Relaxed point defects in LaCu13 (Fm-3c)

Each is one defect in a periodic cell, named by the atoms that it adds and removes. Nearby atoms may have rearranged, and its site needn't be the most stable one. Unless it was free, the lattice is the bulk crystal's, which may come from another functional.

One interstitial H atom (Cu26HLa2), relaxed in r2SCAN with the lattice free:
29
Lattice="-5.7515 0 5.7441 0 5.7515 5.7441 0 5.7515 -5.7441" pbc="T T T"
Cu -0.006 4.412 -3.678
Cu -0.002 7.092 -3.678
Cu -1.344 5.754 -2.065
Cu -0.022 3.691 -1.341
Cu -3.695 5.734 -1.341
Cu -1.338 2.075 0
Cu -2.079 4.418 0
Cu -0.004 5.752 0
Cu -2.057 7.051 0
Cu -1.304 9.451 0
Cu -0.022 3.691 1.341
Cu -3.695 5.734 1.341
Cu -1.344 5.754 2.066
La -2.88 2.876 2.879
La -2.88 8.628 2.865
Cu -0.006 4.412 3.679
Cu -4.416 5.75 3.679
Cu -0.002 7.092 3.679
Cu -2.065 5.77 4.403
Cu -5.738 7.813 4.403
Cu -4.457 2.053 5.744
H -2.88 2.876 5.744
Cu -3.703 4.453 5.744
Cu -0.004 5.752 5.744
Cu -3.681 7.086 5.744
Cu -4.422 9.429 5.744
Cu -2.065 5.77 7.085
Cu -5.738 7.813 7.085
Cu -4.416 5.75 7.81
